Relaxed crystal structures

Cs2NiFeO4 (P2221), relaxed in HSE06:
{"group": "P222_1", "cell": {"a": 8.273, "b": 5.92, "c": 5.919}, "sites": [["Fe", "2a", 0.8721, 0, 0], ["Ni", "2b", 0.6218, 0.5, 0], ["Cs", "2a", 0.3782, 0, 0], ["Cs", "2b", 0.1287, 0.5, 0], ["O", "2c", 0, 0.0619, 0.25], ["O", "2d", 0.5, 0.4281, 0.25], ["O", "4e", 0.746, 0.2512, 0.9346]]}

Cs2NiFeO4 (C2), relaxed in r2SCAN+U:
{"group": "C2", "cell": {"a": 10.147, "b": 5.937, "c": 10.129, "beta": 108.35}, "sites": [["Fe", "4c", 0.0631, 0, 0.1897], ["Ni", "4c", 0.4384, 0.0007, 0.3151], ["Cs", "4c", 0.6866, -0.0001, 0.0595], ["Cs", "4c", 0.1887, 0.0011, 0.5655], ["O", "2a", 0, 0.066, 0], ["O", "2b", 0, 0.5791, 0.5], ["O", "4c", 0.2513, 0.9341, 0.2502], ["O", "4c", 0.0329, 0.25, 0.2863], ["O", "4c", 0.9666, 0.7476, 0.2162]]}

Cs2NiCoO4 (C2), relaxed in r2SCAN+U:
{"group": "C2", "cell": {"a": 9.906, "b": 5.951, "c": 10.192, "beta": 105.54}, "sites": [["Co", "4c", 0.062, 0, 0.1823], ["Ni", "4c", 0.4355, 0.0061, 0.3152], ["Cs", "4c", 0.6855, -0.0046, 0.0559], ["Cs", "4c", 0.1907, 0.0123, 0.5743], ["O", "2a", 0, 0.0695, 0], ["O", "2b", 0, 0.5822, 0.5], ["O", "4c", 0.2429, 0.9297, 0.2197], ["O", "4c", 0.0346, 0.2416, 0.2757], ["O", "4c", 0.9644, 0.7606, 0.2073]]}

Cs5Ni2Fe3O10 (I-42d), relaxed in r2SCAN+U:
{"group": "I-42d", "cell": {"a": 5.941, "c": 41.231}, "sites": [["Fe", "4a", 0, 0, 0], ["Ni", "8c", 0, 0, 0.2002], ["Fe", "8c", 0, 0, 0.4005], ["Cs", "4b", 0, 0, 0.5], ["Cs", "8c", 0, 0, 0.0995], ["Cs", "8c", 0, 0, 0.2995], ["O", "16e", 0.0689, 0.2504, 0.025], ["O", "16e", 0.2493, 0.5698, 0.0745], ["O", "8d", 0.433, 0.25, 0.125]]}

Cs5Ni2Fe3O10 (C2), relaxed in r2SCAN+U:
{"group": "I2", "cell": {"a": 5.918, "b": 5.927, "c": 41.496, "beta": 90.08}, "sites": [["Fe", "4c", 0.7487, 0.9768, 0.0256], ["Ni", "4c", 0.7363, 0.4753, 0.0753], ["Fe", "4c", 0.2368, 0.4886, 0.1251], ["Ni", "4c", 0.2667, -0.0111, 0.1748], ["Fe", "4c", 0.7666, 0.972, 0.2246], ["Cs", "4c", 0.2445, 0.4735, 0.0255], ["Cs", "4c", 0.262, -0.028, 0.0752], ["Cs", "4c", 0.7677, -0.002, 0.1252], ["Cs", "4c", 0.7267, 0.4978, 0.1742], ["Cs", "4c", 0.2264, 0.4608, 0.2248], ["O", "2a", 0, 0.9227, 0], ["O", "2b", 0.5, 0.0503, 0], ["O", "4c", 0.8135, 0.2161, 0.053], ["O", "4c", 0.6821, 0.7139, 0.048], ["O", "4c", 0.9706, 0.5434, 0.1029], ["O", "4c", 0.4723, 0.4151, 0.0976], ["O", "4c", 0.3109, 0.7552, 0.1463], ["O", "4c", 0.1879, 0.2536, 0.1538], ["O", "4c", 0.5355, 0.0453, 0.1961], ["O", "4c", 0.0379, 0.9208, 0.2033], ["O", "4c", 0.8078, 0.2038, 0.2543]]}

Cs5Ni2Fe3O10 (Cc), relaxed in r2SCAN+U:
{"group": "Cc", "cell": {"a": 8.054, "b": 8.119, "c": 22.425, "beta": 99.95}, "sites": [["Cs", "4a", 0, 0.0976, 0], ["Cs", "4a", 0.0959, 0.1216, 0.2033], ["Cs", "4a", 0.2043, 0.1523, 0.407], ["Cs", "4a", 0.2662, 0.3918, 0.105], ["Cs", "4a", 0.3692, 0.1409, 0.8019], ["Ni", "4a", 0.2896, 0.1457, 0.6014], ["Ni", "4a", 0.3953, 0.3926, 0.3064], ["Fe", "4a", 0.0742, 0.3779, 0.7042], ["Fe", "4a", 0.1822, 0.3687, 0.9061], ["Fe", "4a", 0.4784, 0.1198, 0.001], ["O", "4a", 0.037, 0.4773, 0.4314], ["O", "4a", 0.0514, 0.1972, 0.8657], ["O", "4a", 0.1726, 0.2824, 0.5409], ["O", "4a", 0.1747, 0.2268, 0.6578], ["O", "4a", 0.2566, 0.4985, 0.2462], ["O", "4a", 0.3093, 0.274, 0.976], ["O", "4a", 0.3361, 0.4653, 0.8653], ["O", "4a", 0.3868, 0.048, 0.5432], ["O", "4a", 0.4325, 0.0347, 0.6636], ["O", "4a", 0.4455, 0.2404, 0.2492]]}

Cs2NiFeO4 (P21), relaxed in r2SCAN+U:
{"group": "P2_1", "cell": {"a": 5.902, "b": 5.919, "c": 16.605, "beta": 89.98}, "sites": [["Fe", "2a", 0.5243, 0.237, 0.0637], ["Ni", "2a", 0.025, 0.263, 0.1885], ["Fe", "2a", 0.9769, 0.7627, 0.3136], ["Ni", "2a", 0.4762, 0.7386, 0.4393], ["Cs", "2a", 0.961, 0.7312, 0.0623], ["Cs", "2a", 0.4596, 0.7672, 0.1914], ["Cs", "2a", 0.5436, 0.2676, 0.3124], ["Cs", "2a", 0.0451, 0.2355, 0.4407], ["O", "2a", 0.4538, 0.9627, 0.014], ["O", "2a", 0.8037, 0.2016, 0.1133], ["O", "2a", 0.3012, 0.304, 0.1389], ["O", "2a", 0.9501, 0.5347, 0.2379], ["O", "2a", 0.0464, 0.0352, 0.2636], ["O", "2a", 0.702, 0.7998, 0.3657], ["O", "2a", 0.2039, 0.6994, 0.3873], ["O", "2a", 0.5533, 0.4632, 0.4855]]}
